Relaxed point defects in LiZrCuTe3 (Pnma)

Each is one defect in a periodic cell, named by the atoms that it adds and removes. Nearby atoms may have rearranged, and its site needn't be the most stable one. Unless it was free, the lattice is the bulk crystal's, which may come from another functional.

Cu in place of one Te atom (Cu13Li12Te35Zr12, charge -1), loosely relaxed in r2SCAN:
72
Lattice="11.1711 0 0 0 12.1619 0 0 0 14.2486" pbc="T T T"
Li 9.563 5.049 0.458
Li 9.562 9.138 0.456
Li 9.801 1.031 0.631
Te 4.839 1.006 1.592
Te 0.978 5.039 1.61
Te 5.054 5.076 1.615
Te 5.029 9.116 1.616
Te 0.978 9.195 1.606
Cu 1.009 1.029 2.08
Te 8.392 3.034 2.234
Te 8.422 11.166 2.239
Te 8.413 7.107 2.256
Cu 3.087 5.086 3.195
Cu 3.062 9.102 3.209
Cu 3.065 0.988 3.366
Zr 11.029 3.061 3.522
Zr 11.014 7.115 3.489
Zr 11.041 11.145 3.538
Zr 5.396 3.027 3.575
Zr 5.418 7.098 3.591
Zr 5.386 11.141 3.582
Cu 8.745 1.022 3.811
Cu 8.645 5.046 3.835
Cu 8.665 9.143 3.85
Te 2.754 3.07 4.804
Te 2.822 7.091 4.828
Te 2.786 11.111 4.853
Te 6.562 1.008 5.402
Te 6.528 5.053 5.439
Te 6.535 9.135 5.44
Te 10.615 1.029 5.494
Te 10.587 5.096 5.457
Te 10.601 9.129 5.48
Li 4.001 1.024 6.604
Li 3.981 5.07 6.69
Li 4 9.092 6.71
Li 7.185 3.03 7.547
Li 7.173 7.094 7.55
Li 7.187 11.171 7.551
Te 0.563 3.038 8.758
Te 4.623 3.021 8.788
Te 0.544 7.088 8.753
Te 4.628 7.089 8.789
Te 0.555 11.154 8.759
Te 4.626 11.162 8.787
Te 8.355 1.007 9.42
Te 8.352 5.045 9.408
Te 8.347 9.122 9.403
Cu 2.508 3.025 10.374
Cu 2.494 7.09 10.356
Cu 2.506 11.163 10.371
Zr 5.772 1.013 10.648
Zr 5.769 5.048 10.638
Zr 5.764 9.135 10.641
Zr 0.17 1.025 10.726
Zr 0.185 5.069 10.736
Zr 0.186 9.137 10.732
Cu 8.102 3.031 11.037
Cu 8.083 7.085 11
Cu 8.097 11.137 11.028
Te 2.735 1.013 12.016
Te 2.776 5.068 11.957
Te 2.773 9.116 11.955
Te 6.132 3.036 12.621
Te 10.229 3.021 12.606
Te 6.131 7.09 12.605
Te 10.208 7.093 12.569
Te 6.135 11.146 12.62
Te 10.222 11.165 12.597
Li 1.581 3.079 13.846
Li 1.586 7.099 13.802
Li 1.591 11.123 13.821

Cu in place of one Te atom (Cu13Li12Te35Zr12, charge +2, atomic moments summing to 0.6 μB), loosely relaxed in r2SCAN:
72
Lattice="11.1711 0 0 0 12.1619 0 0 0 14.2486" pbc="T T T"
Li 9.636 1.014 0.229
Li 9.464 5.134 0.23
Li 9.472 9.052 0.24
Te 4.925 5.072 1.504
Te 4.924 9.123 1.518
Te 0.909 1.001 1.631
Te 0.832 5.064 1.604
Te 0.838 9.121 1.615
Te 8.199 3.017 2.22
Te 8.207 11.164 2.248
Te 8.29 7.094 2.257
Cu 6.477 1.013 2.723
Cu 2.992 5.092 3.133
Cu 2.995 9.103 3.152
Zr 10.98 2.999 3.454
Zr 5.28 7.09 3.483
Zr 10.863 7.096 3.46
Zr 10.953 11.187 3.457
Zr 5.508 3.382 3.682
Zr 5.51 10.796 3.706
Cu 4.231 1.011 3.893
Cu 8.668 1.028 3.916
Cu 8.488 4.996 3.87
Cu 8.491 9.17 3.884
Te 2.774 3.007 4.671
Te 2.785 11.187 4.702
Te 2.73 7.093 4.77
Te 10.513 5.022 5.422
Te 10.52 9.156 5.428
Te 6.496 1.015 5.485
Te 10.593 1.011 5.489
Te 6.489 5.231 5.533
Te 6.491 8.939 5.549
Li 3.765 4.987 6.687
Li 3.777 9.173 6.689
Li 3.802 0.997 6.852
Li 7.222 3.061 7.668
Li 7.218 11.119 7.666
Li 7.249 7.084 7.793
Te 0.587 3.029 8.684
Te 0.593 7.087 8.68
Te 0.591 11.142 8.685
Te 4.639 3.045 8.754
Te 4.634 7.092 8.771
Te 4.639 11.137 8.763
Te 8.346 1.007 9.378
Te 8.373 5.044 9.41
Te 8.371 9.128 9.411
Cu 2.522 3.023 10.321
Cu 2.522 7.077 10.332
Cu 2.52 11.132 10.326
Zr 5.737 1.008 10.639
Zr 5.748 5.066 10.635
Zr 5.751 9.111 10.639
Zr 0.195 1.003 10.669
Zr 0.21 5.058 10.658
Zr 0.21 9.112 10.659
Cu 8.062 3.017 10.993
Cu 8.073 7.086 10.979
Cu 8.063 11.162 10.99
Te 2.772 1 11.924
Te 2.781 5.046 11.93
Te 2.781 9.109 11.931
Te 10.222 3.047 12.506
Te 10.232 7.09 12.498
Te 10.22 11.134 12.508
Te 6.132 3.032 12.622
Te 6.156 7.086 12.619
Te 6.134 11.147 12.623
Li 1.612 7.088 13.74
Li 1.592 3.01 13.777
Li 1.597 11.158 13.775

Cu in place of one Zr atom (Cu13Li12Te36Zr11, charge -3), loosely relaxed in r2SCAN:
72
Lattice="11.1711 0 0 0 12.1619 0 0 0 14.2486" pbc="T T T"
Li 9.643 1.058 0.14
Li 9.677 9.356 0.089
Li 9.539 5.326 0.306
Te 4.997 1.016 1.647
Te 0.902 1.014 1.7
Te 0.888 5.054 1.736
Te 4.983 5.067 1.667
Te 0.897 9.089 1.702
Te 4.995 9.115 1.651
Te 8.344 3.032 2.34
Te 8.354 7.089 2.319
Te 8.374 11.158 2.279
Cu 3.033 1.035 3.233
Cu 3.031 9.124 3.24
Cu 3.021 5.087 3.26
Zr 10.909 3.025 3.55
Zr 10.935 11.14 3.524
Zr 5.373 3.03 3.632
Zr 5.366 7.085 3.635
Zr 10.923 7.063 3.551
Zr 5.372 11.144 3.615
Cu 8.603 1.002 3.928
Cu 8.596 5.07 3.936
Cu 8.612 9.144 3.898
Te 2.804 11.161 4.841
Te 2.795 3.046 4.87
Te 2.792 7.111 4.88
Te 6.477 0.996 5.487
Te 10.568 0.986 5.524
Te 10.557 5.048 5.542
Te 6.471 5.059 5.502
Te 6.49 9.116 5.471
Te 10.569 9.111 5.503
Li 3.923 1.03 6.785
Li 3.937 5.055 6.81
Li 3.92 9.155 6.771
Li 7.116 2.968 7.748
Li 7.153 7.11 7.666
Li 7.313 11.213 7.732
Te 0.757 10.977 8.597
Te 0.559 3.033 8.828
Te 4.576 3.051 8.84
Te 0.498 7.041 8.826
Te 4.605 7.126 8.812
Te 4.755 11.158 8.763
Te 8.353 1.047 9.43
Te 8.291 5.066 9.391
Te 8.37 9.119 9.401
Cu 1.255 0.859 10.024
Cu 2.686 10.973 10.315
Cu 2.472 7.022 10.387
Cu 2.47 3.02 10.53
Zr 5.79 1.03 10.695
Zr 5.721 5.068 10.66
Zr 5.794 9.16 10.662
Zr 0.247 9.257 10.693
Zr 0.141 4.954 10.766
Cu 8.117 3.059 11.045
Cu 8.072 7.085 11.003
Cu 8.163 11.156 11.002
Te 3.03 0.903 11.987
Te 2.754 5.056 12.043
Te 2.813 9.042 11.99
Te 10.22 7.212 12.53
Te 10.314 11.274 12.491
Te 6.143 3.091 12.625
Te 6.14 7.097 12.622
Te 6.248 11.12 12.647
Te 10.056 3.294 12.774
Li 1.488 2.74 13.32
Li 1.669 11.167 13.56
Li 1.517 7.023 13.804

Cu in place of one Zr atom (Cu13Li12Te36Zr11, charge -2, atomic moments summing to 0.7 μB), loosely relaxed in r2SCAN:
72
Lattice="11.1711 0 0 0 12.1619 0 0 0 14.2486" pbc="T T T"
Li 9.606 1.045 0.211
Li 9.604 9.304 0.214
Li 9.538 5.188 0.347
Te 4.992 1.012 1.64
Te 4.988 9.112 1.643
Te 0.901 1.011 1.696
Te 0.894 5.05 1.732
Te 4.986 5.065 1.651
Te 0.9 9.101 1.705
Te 8.351 3.036 2.323
Te 8.358 7.097 2.298
Te 8.367 11.164 2.292
Cu 3.033 1.023 3.233
Cu 3.033 9.119 3.246
Cu 3.032 5.076 3.256
Zr 10.914 3.036 3.546
Zr 10.921 7.076 3.541
Zr 10.93 11.145 3.529
Zr 5.366 3.028 3.621
Zr 5.366 7.082 3.626
Zr 5.364 11.14 3.611
Cu 8.611 1.014 3.926
Cu 8.594 5.077 3.917
Cu 8.613 9.138 3.895
Te 2.789 11.156 4.845
Te 2.786 3.039 4.861
Te 2.789 7.101 4.873
Te 6.478 0.997 5.476
Te 10.573 0.995 5.522
Te 6.477 5.054 5.49
Te 10.55 5.059 5.527
Te 6.494 9.114 5.468
Te 10.564 9.115 5.506
Li 3.931 1.023 6.744
Li 3.938 9.13 6.719
Li 3.936 5.049 6.759
Li 7.157 7.106 7.613
Li 7.148 2.968 7.667
Li 7.294 11.211 7.675
Te 0.672 11.018 8.647
Te 4.614 3.049 8.831
Te 0.596 3.103 8.775
Te 0.532 7.079 8.834
Te 4.613 7.109 8.824
Te 4.737 11.131 8.76
Te 8.379 1.046 9.408
Te 8.321 5.076 9.409
Te 8.375 9.106 9.413
Cu 1.283 0.951 9.932
Cu 2.618 10.991 10.303
Cu 2.485 7.062 10.417
Cu 2.479 3.077 10.493
Zr 5.824 1.017 10.664
Zr 5.752 5.073 10.662
Zr 5.801 9.149 10.66
Zr 0.116 5.003 10.797
Zr 0.186 9.237 10.762
Cu 8.124 3.05 11.032
Cu 8.099 7.089 11.028
Cu 8.179 11.168 10.995
Te 3.013 0.924 11.9
Te 2.806 9.094 12.009
Te 2.75 5.068 12.055
Te 6.154 3.065 12.619
Te 6.147 7.093 12.623
Te 10.231 7.171 12.577
Te 6.243 11.12 12.626
Te 10.275 11.205 12.564
Te 10.096 3.224 12.719
Li 1.509 2.737 13.413
Li 1.627 11.194 13.689
Li 1.535 7.032 13.889

Zr in place of one Te atom (Cu12Li12Te35Zr13, charge +4), relaxed in r2SCAN:
72
Lattice="11.1711 0 0 0 12.1619 0 0 0 14.2486" pbc="T T T"
Li 9.988 1.022 0.207
Li 9.462 5.202 0.284
Li 9.469 9.013 0.292
Zr 6.299 1.04 0.862
Te 4.866 4.988 1.629
Te 0.85 5.112 1.641
Te 0.854 9.09 1.647
Te 4.861 9.126 1.62
Te 1.166 1.016 1.667
Te 8.187 2.985 2.096
Te 8.189 11.225 2.106
Te 8.261 7.105 2.273
Cu 4.119 0.996 2.718
Cu 2.941 5.072 3.278
Cu 2.951 9.112 3.286
Zr 0.04 3.018 3.5
Zr 10.852 7.099 3.493
Zr 11.141 11.192 3.491
Zr 5.259 7.066 3.556
Zr 5.548 3.172 3.725
Zr 5.512 10.958 3.699
Cu 8.561 1.035 3.771
Cu 8.474 5.018 3.835
Cu 8.472 9.188 3.834
Te 2.836 2.856 4.636
Te 2.824 11.336 4.624
Te 2.702 7.091 4.896
Te 10.488 1.029 5.413
Te 10.476 4.998 5.415
Te 10.472 9.202 5.414
Te 6.494 0.975 5.463
Te 6.476 5.129 5.521
Te 6.456 9.016 5.51
Li 3.713 4.923 6.619
Li 3.714 9.29 6.597
Li 3.859 1.004 6.828
Li 7.249 2.954 7.672
Li 7.251 11.193 7.676
Li 7.342 7.092 7.853
Te 0.556 3.03 8.735
Te 0.596 7.103 8.719
Te 0.552 11.175 8.738
Te 4.665 3.076 8.88
Te 4.716 7.102 8.882
Te 4.665 11.128 8.88
Te 8.3 0.999 9.609
Te 8.33 4.989 9.573
Te 8.332 9.185 9.584
Cu 2.497 3.019 10.369
Cu 2.546 7.093 10.357
Cu 2.495 11.159 10.369
Zr 0.156 1.021 10.729
Zr 5.651 1.019 10.711
Zr 0.216 5.075 10.694
Zr 0.214 9.125 10.697
Zr 5.705 5.12 10.773
Zr 5.703 9.07 10.768
Cu 8.046 7.083 11.084
Cu 8.026 3.006 11.228
Cu 8.015 11.169 11.247
Te 2.734 1.01 11.987
Te 2.803 5.062 11.965
Te 2.805 9.121 11.97
Te 10.26 7.101 12.538
Te 10.247 3.093 12.6
Te 10.249 11.111 12.6
Te 6.149 7.098 12.764
Te 6.101 2.964 12.888
Te 6.088 11.248 12.907
Li 1.632 3.09 13.837
Li 1.65 7.097 13.788
Li 1.637 11.094 13.84

Zr in place of one Te atom (Cu12Li12Te35Zr13, charge -2), loosely relaxed in r2SCAN:
72
Lattice="11.1711 0 0 0 12.1619 0 0 0 14.2486" pbc="T T T"
Li 9.937 1.016 0.376
Li 9.535 5.204 0.378
Li 9.529 8.973 0.402
Zr 6.41 1.022 1.206
Te 1.226 1.008 1.635
Te 0.925 5.123 1.613
Te 0.93 9.047 1.618
Te 4.976 5.029 1.664
Te 4.961 9.163 1.674
Te 8.446 2.989 2.053
Te 8.457 11.201 2.075
Te 8.352 7.088 2.307
Cu 3.816 1.024 2.731
Cu 3.024 5.098 3.279
Cu 3.025 9.093 3.296
Zr 5.684 2.837 3.535
Zr 0.01 3.042 3.47
Zr 10.95 7.086 3.509
Zr 0.002 11.149 3.467
Zr 5.667 11.336 3.535
Zr 5.368 7.075 3.609
Cu 8.343 1.014 3.799
Cu 8.551 4.939 3.868
Cu 8.598 9.239 3.853
Te 2.836 2.899 4.632
Te 2.841 11.306 4.63
Te 2.766 7.096 4.91
Te 10.437 1.012 5.332
Te 10.553 5.002 5.435
Te 10.586 9.167 5.437
Te 6.517 5.056 5.487
Te 6.542 9.122 5.456
Te 6.538 1.01 5.674
Li 3.885 4.857 6.411
Li 3.911 9.335 6.385
Li 3.813 1.018 6.643
Li 7.129 7.116 7.548
Li 7.177 3.121 7.606
Li 7.171 11.075 7.603
Te 0.543 3.035 8.736
Te 0.535 7.096 8.741
Te 0.529 11.166 8.727
Te 4.626 3.057 8.831
Te 4.626 11.139 8.83
Te 4.685 7.084 8.929
Te 8.313 5.015 9.54
Te 8.309 9.172 9.53
Te 8.3 1.018 9.56
Cu 2.483 11.157 10.34
Cu 2.493 3.04 10.353
Cu 2.486 7.098 10.358
Zr 0.127 1.012 10.725
Zr 5.667 1.018 10.723
Zr 0.166 5.063 10.718
Zr 0.157 9.14 10.712
Zr 5.707 5.014 10.79
Zr 5.697 9.166 10.785
Cu 7.997 7.1 11.041
Cu 7.989 3.016 11.205
Cu 8.005 11.168 11.192
Te 2.713 1.012 11.966
Te 2.746 5.061 11.977
Te 2.744 9.136 11.966
Te 10.225 3.062 12.605
Te 10.216 7.105 12.559
Te 10.228 11.133 12.612
Te 6.131 7.096 12.735
Te 6.07 2.954 12.871
Te 6.087 11.221 12.853
Li 1.605 7.1 13.764
Li 1.599 3.063 13.859
Li 1.601 11.114 13.869

Zr in place of one Te atom (Cu12Li12Te35Zr13, charge +3, atomic moments summing to 0.7 μB), loosely relaxed in r2SCAN:
72
Lattice="11.1711 0 0 0 12.1619 0 0 0 14.2486" pbc="T T T"
Li 9.383 5.082 0.224
Li 9.526 9.116 0.349
Te 5.016 0.87 1.608
Te 0.892 4.7 1.621
Te 5.056 9.011 1.586
Te 4.796 4.901 1.702
Te 0.946 9.104 1.66
Zr 2.939 2.633 2.225
Te 8.37 2.984 2.256
Te 8.4 7.037 2.265
Te 8.436 11.114 2.255
Cu 3.097 9.143 3.18
Cu 2.831 5.175 3.376
Zr 10.952 7.057 3.54
Zr 5.371 7.047 3.615
Zr 5.55 10.977 3.585
Zr 10.977 11.033 3.56
Zr 5.762 2.915 3.687
Zr 10.817 3.017 3.686
Cu 8.596 0.977 3.884
Cu 1.486 1.063 3.915
Cu 8.524 5.029 3.912
Cu 8.519 9.104 3.891
Te 2.873 11.17 4.756
Te 2.767 7.177 4.868
Te 2.959 3.029 5.008
Te 6.569 0.841 5.535
Te 6.477 5.06 5.524
Te 10.507 5.079 5.543
Te 6.451 9.012 5.503
Te 10.507 9.045 5.497
Te 10.512 0.904 5.575
Li 3.975 0.853 6.839
Li 3.741 9.252 6.839
Li 3.887 5.214 6.853
Li 7.241 3.008 7.592
Li 7.331 7.07 7.622
Li 7.268 11.095 7.68
Te 0.643 3.023 8.739
Te 0.597 7.125 8.682
Te 0.654 11.182 8.745
Te 4.676 3.036 8.813
Te 4.748 7.124 8.79
Te 4.692 11.136 8.86
Te 8.417 0.992 9.44
Te 8.43 5.046 9.409
Te 8.452 9.113 9.449
Cu 2.564 7.123 10.248
Cu 2.561 3.023 10.397
Cu 2.552 11.173 10.413
Zr 5.829 5.081 10.641
Zr 0.221 1.024 10.73
Zr 5.806 1.023 10.651
Zr 0.228 5.098 10.653
Zr 0.241 9.136 10.7
Zr 5.857 9.091 10.685
Cu 8.114 3.034 11.005
Cu 8.174 7.065 11.03
Cu 8.175 11.131 11.056
Te 2.865 5.152 11.879
Te 2.871 9.086 11.914
Te 2.806 1.022 12.056
Te 10.237 3.085 12.548
Te 10.321 7.095 12.564
Te 10.318 11.144 12.601
Te 6.179 3.04 12.652
Te 6.232 7.063 12.657
Te 6.201 11.153 12.664
Li 8.222 1.001 13.13
Li 1.601 3.234 13.243
Li 1.727 10.977 13.642
Li 1.721 7.165 13.719

Zr in place of one Te atom (Cu12Li12Te35Zr13, charge -1, atomic moments summing to 0.7 μB), loosely relaxed in r2SCAN:
72
Lattice="11.1711 0 0 0 12.1619 0 0 0 14.2486" pbc="T T T"
Li 9.929 1.017 0.359
Li 9.496 5.205 0.362
Li 9.51 8.98 0.383
Zr 6.333 1.022 1.23
Te 1.221 1.009 1.636
Te 0.905 5.112 1.61
Te 0.926 9.065 1.618
Te 4.965 4.999 1.676
Te 4.979 9.171 1.688
Te 8.452 3.001 2.085
Te 8.458 11.182 2.092
Te 8.36 7.096 2.319
Cu 3.773 1.029 2.74
Cu 2.997 5.091 3.274
Cu 3.024 9.101 3.292
Zr 5.699 2.806 3.547
Zr 0.056 3.04 3.504
Zr 10.958 7.093 3.499
Zr 0.016 11.158 3.492
Zr 5.347 7.071 3.599
Zr 5.671 11.379 3.555
Cu 8.338 1.01 3.801
Cu 8.566 4.957 3.864
Cu 8.599 9.226 3.864
Te 2.843 11.307 4.639
Te 2.843 2.895 4.65
Te 2.764 7.095 4.901
Te 10.439 1.008 5.347
Te 10.563 5.014 5.436
Te 6.531 9.114 5.444
Te 10.586 9.17 5.44
Te 6.516 5.05 5.467
Te 6.546 1.001 5.705
Li 3.887 4.865 6.432
Li 3.908 9.323 6.404
Li 3.82 1.013 6.688
Li 7.134 7.109 7.547
Li 7.171 3.127 7.618
Li 7.175 11.055 7.612
Te 0.529 3.038 8.735
Te 0.54 7.101 8.732
Te 0.53 11.167 8.731
Te 4.62 3.066 8.824
Te 4.613 11.116 8.798
Te 4.697 7.096 8.929
Te 8.302 1.012 9.543
Te 8.322 5.019 9.54
Te 8.319 9.166 9.536
Cu 2.484 3.036 10.345
Cu 2.492 7.095 10.345
Cu 2.49 11.151 10.337
Zr 0.121 1.016 10.721
Zr 5.661 0.983 10.692
Zr 0.165 5.07 10.708
Zr 0.161 9.133 10.703
Zr 5.716 5.019 10.786
Zr 5.706 9.21 10.785
Cu 8.005 7.096 11.054
Cu 8.006 3.011 11.191
Cu 8.017 11.174 11.192
Te 2.714 1.009 11.956
Te 2.744 5.061 11.964
Te 2.744 9.132 11.96
Te 10.233 3.068 12.6
Te 10.222 7.104 12.559
Te 10.237 11.131 12.604
Te 6.113 7.101 12.721
Te 6.077 2.945 12.84
Te 6.1 11.245 12.863
Li 1.613 3.064 13.831
Li 1.621 7.097 13.761
Li 1.615 11.114 13.839

Zr in place of one Li atom (Cu12Li11Te36Zr13, charge +3), relaxed in r2SCAN:
72
Lattice="11.1711 0 0 0 12.1619 0 0 0 14.2486" pbc="T T T"
Li 9.584 5.212 0.375
Li 9.568 8.986 0.38
Zr 9.702 1.021 0.586
Te 1.056 1.014 1.627
Te 5.006 1.024 1.631
Te 0.964 5.066 1.643
Te 4.99 5.07 1.621
Te 0.952 9.122 1.64
Te 4.976 9.125 1.622
Te 8.481 3.074 2.181
Te 8.46 11.136 2.17
Te 8.389 7.097 2.27
Cu 3.032 5.094 3.242
Cu 3.018 9.104 3.244
Cu 3.112 1.024 3.32
Zr 11.024 7.101 3.464
Zr 5.335 3.064 3.609
Zr 11.114 3.121 3.613
Zr 5.363 7.096 3.607
Zr 5.332 11.135 3.599
Zr 11.107 11.084 3.609
Cu 8.748 1.017 3.729
Cu 8.623 5.093 3.885
Cu 8.627 9.109 3.872
Te 2.758 11.151 4.846
Te 2.761 3.057 4.852
Te 2.783 7.102 4.873
Te 6.606 1.013 5.343
Te 6.523 5.047 5.436
Te 6.529 9.148 5.427
Te 10.59 1.013 5.478
Te 10.544 5.093 5.509
Te 10.543 9.105 5.506
Li 4.065 1.013 6.777
Li 3.98 5.106 6.811
Li 3.985 9.086 6.799
Li 7.21 3.009 7.59
Li 7.231 7.098 7.602
Li 7.211 11.165 7.587
Te 0.537 3.046 8.735
Te 0.558 7.094 8.711
Te 0.541 11.145 8.735
Te 4.634 3.045 8.81
Te 4.658 7.103 8.815
Te 4.636 11.146 8.81
Te 8.365 0.994 9.461
Te 8.372 5.042 9.452
Te 8.377 9.138 9.47
Cu 2.482 3.031 10.347
Cu 2.5 7.086 10.316
Cu 2.484 11.142 10.348
Zr 0.183 1.012 10.683
Zr 5.745 1.009 10.673
Zr 0.167 5.087 10.694
Zr 5.77 5.068 10.677
Zr 0.164 9.093 10.688
Zr 5.77 9.12 10.69
Cu 8.034 3.025 11.03
Cu 8.068 7.087 11.031
Cu 8.048 11.152 11.059
Te 2.753 5.074 11.929
Te 2.757 9.098 11.927
Te 2.752 1.006 11.953
Te 10.226 7.097 12.56
Te 6.105 3.039 12.662
Te 10.159 2.985 12.652
Te 6.135 7.089 12.661
Te 6.102 11.149 12.67
Te 10.185 11.218 12.664
Li 1.671 3.114 13.676
Li 1.658 7.092 13.746
Li 1.694 11.063 13.68

Zr in place of one Li atom (Cu12Li11Te36Zr13, charge +2, atomic moments summing to 0.6 μB), relaxed in r2SCAN:
72
Lattice="11.1711 0 0 0 12.1619 0 0 0 14.2486" pbc="T T T"
Li 9.569 5.174 0.425
Li 9.597 8.995 0.399
Zr 9.673 1.121 0.664
Te 1.107 0.964 1.628
Te 5.002 1.029 1.638
Te 0.962 5.06 1.62
Te 4.976 5.095 1.616
Te 0.963 9.088 1.645
Te 5.007 9.147 1.619
Te 8.463 11.121 2.154
Te 8.333 3.09 2.252
Te 8.385 7.092 2.264
Cu 3.031 5.098 3.239
Cu 3.046 9.13 3.227
Cu 3.142 1.044 3.358
Zr 11.046 3.004 3.443
Zr 11.001 7.038 3.497
Zr 5.341 3.088 3.605
Zr 5.369 7.109 3.606
Zr 11.105 11.065 3.579
Zr 5.345 11.152 3.603
Cu 8.728 0.992 3.729
Cu 8.658 5.121 3.906
Cu 8.634 9.106 3.866
Te 2.755 3.082 4.86
Te 2.793 7.119 4.853
Te 2.774 11.149 4.852
Te 6.603 1.025 5.361
Te 10.595 1.003 5.442
Te 6.527 5.068 5.443
Te 6.538 9.154 5.432
Te 10.616 5.032 5.467
Te 10.551 9.098 5.499
Li 4.055 1.037 6.736
Li 3.974 5.089 6.755
Li 3.995 9.088 6.766
Li 7.21 3.019 7.568
Li 7.222 7.098 7.582
Li 7.205 11.17 7.568
Te 0.528 3.042 8.748
Te 0.549 7.11 8.727
Te 0.538 11.143 8.745
Te 4.635 3.045 8.808
Te 4.648 7.099 8.809
Te 4.633 11.151 8.803
Te 8.359 0.994 9.459
Te 8.369 5.044 9.45
Te 8.365 9.137 9.461
Cu 2.483 3.03 10.347
Cu 2.496 7.09 10.327
Cu 2.49 11.139 10.349
Zr 0.185 1 10.705
Zr 5.751 1.008 10.669
Zr 0.173 5.094 10.696
Zr 5.77 5.068 10.67
Zr 0.159 9.114 10.727
Zr 5.767 9.123 10.679
Cu 8.045 3.024 11.033
Cu 8.07 7.089 11.027
Cu 8.073 11.148 11.074
Te 2.754 5.07 11.934
Te 2.759 9.103 11.941
Te 2.757 1.006 11.955
Te 10.218 7.094 12.569
Te 6.11 3.039 12.658
Te 10.169 3.002 12.654
Te 6.135 7.091 12.654
Te 6.109 11.148 12.664
Te 10.194 11.225 12.67
Li 1.665 3.102 13.716
Li 1.673 11.068 13.725
Li 1.644 7.089 13.772

Zr in place of one Cu atom (Cu11Li12Te36Zr13, charge +3), loosely relaxed in r2SCAN:
72
Lattice="11.1711 0 0 0 12.1619 0 0 0 14.2486" pbc="T T T"
Li 9.464 5.122 0.192
Li 9.478 9.077 0.198
Te 0.688 1.02 1.49
Te 4.937 5.042 1.616
Te 0.89 5.103 1.602
Te 0.895 9.085 1.609
Te 4.946 9.164 1.62
Te 4.636 1.016 1.906
Te 8.219 3.043 2.207
Te 8.307 7.1 2.244
Te 8.23 11.15 2.204
Cu 2.96 5.051 3.203
Cu 2.974 9.145 3.206
Zr 10.781 3.22 3.316
Zr 10.786 10.964 3.33
Zr 10.849 7.092 3.492
Zr 5.298 7.097 3.56
Zr 2.454 1.032 3.683
Zr 5.593 3.192 3.677
Zr 5.604 11.017 3.683
Cu 8.722 1.011 3.806
Cu 8.437 5.049 3.876
Cu 8.454 9.148 3.878
Te 2.723 7.103 4.798
Te 2.969 3.297 5.143
Te 2.968 10.922 5.135
Te 10.893 1.019 5.223
Te 10.462 5.023 5.445
Te 6.707 1.018 5.468
Te 6.445 5.168 5.538
Te 6.45 9.025 5.532
Te 10.471 9.161 5.454
Li 4.266 1.001 6.949
Li 3.826 5.218 7.079
Li 3.839 8.972 7.071
Li 7.308 2.997 7.656
Li 7.305 11.186 7.651
Li 7.315 7.094 7.766
Te 0.633 3.033 8.673
Te 0.646 7.096 8.666
Te 0.633 11.153 8.674
Te 4.748 3.052 8.842
Te 4.745 11.129 8.848
Te 4.757 7.096 8.897
Te 8.449 5.036 9.442
Te 8.446 9.132 9.444
Te 8.443 1.002 9.456
Cu 2.556 3.023 10.311
Cu 2.54 7.084 10.342
Cu 2.553 11.138 10.314
Zr 0.265 5.064 10.648
Zr 0.251 1.011 10.661
Zr 5.846 1.013 10.704
Zr 5.87 5.055 10.726
Zr 0.262 9.121 10.652
Zr 5.869 9.133 10.733
Cu 8.152 7.085 11.009
Cu 8.143 3.024 11.052
Cu 8.145 11.147 11.055
Te 2.86 1.001 11.909
Te 2.865 5.048 11.912
Te 2.863 9.116 11.918
Te 10.322 3.059 12.53
Te 10.321 7.096 12.512
Te 10.323 11.136 12.534
Te 6.223 3.028 12.704
Te 6.255 7.089 12.692
Te 6.225 11.157 12.707
Li 1.731 3.025 13.594
Li 1.721 7.085 13.612
Li 1.734 11.141 13.6
Li 9.251 1.021 14.243

Zr in place of one Cu atom (Cu11Li12Te36Zr13, charge +1, atomic moments summing to 1.2 μB), relaxed in r2SCAN:
72
Lattice="11.1711 0 0 0 12.1619 0 0 0 14.2486" pbc="T T T"
Li 9.264 1.032 0.198
Li 9.505 5.063 0.361
Li 9.524 9.108 0.351
Te 0.691 1.014 1.396
Te 5.007 5.049 1.624
Te 0.958 5.095 1.6
Te 0.968 9.095 1.61
Te 5.013 9.142 1.619
Te 4.664 1.007 1.874
Te 8.275 3.023 2.233
Te 8.366 7.097 2.248
Te 8.29 11.166 2.233
Cu 3.04 5.036 3.213
Cu 3.055 9.166 3.217
Zr 10.9 3.138 3.322
Zr 10.902 11.05 3.333
Zr 10.935 7.088 3.49
Zr 5.366 7.089 3.579
Zr 2.382 1.033 3.653
Zr 5.53 3.112 3.673
Zr 5.552 11.059 3.667
Cu 8.805 1.014 3.836
Cu 8.553 5.052 3.865
Cu 8.55 9.141 3.865
Te 2.773 7.104 4.775
Te 3.019 10.93 5.15
Te 3.01 3.284 5.16
Te 10.93 1.015 5.288
Te 10.567 5.025 5.429
Te 10.559 9.155 5.427
Te 6.736 1.014 5.464
Te 6.531 5.148 5.514
Te 6.538 9.043 5.516
Li 4.258 1.01 6.831
Li 4.002 5.246 6.897
Li 4.008 8.951 6.905
Li 7.232 3.02 7.57
Li 7.23 11.177 7.568
Li 7.243 7.09 7.664
Te 0.574 3.041 8.702
Te 0.578 7.097 8.697
Te 0.574 11.15 8.702
Te 4.687 3.048 8.832
Te 4.687 11.145 8.834
Te 4.684 7.095 8.881
Te 8.386 1.005 9.435
Te 8.386 5.043 9.432
Te 8.383 9.125 9.426
Cu 2.511 3.027 10.321
Cu 2.486 7.085 10.35
Cu 2.509 11.145 10.322
Zr 0.201 1.015 10.686
Zr 5.802 1.015 10.684
Zr 5.815 5.047 10.707
Zr 0.203 5.069 10.68
Zr 0.2 9.124 10.682
Zr 5.814 9.14 10.706
Cu 8.099 3.026 11.042
Cu 8.113 7.088 11.013
Cu 8.099 11.143 11.038
Te 2.8 1.006 11.929
Te 2.804 5.053 11.931
Te 2.805 9.119 11.93
Te 10.25 3.056 12.545
Te 10.253 7.097 12.55
Te 10.249 11.14 12.547
Te 6.175 3.023 12.69
Te 6.193 7.09 12.667
Te 6.175 11.155 12.687
Li 1.654 3.054 13.66
Li 1.654 7.095 13.694
Li 1.655 11.126 13.659
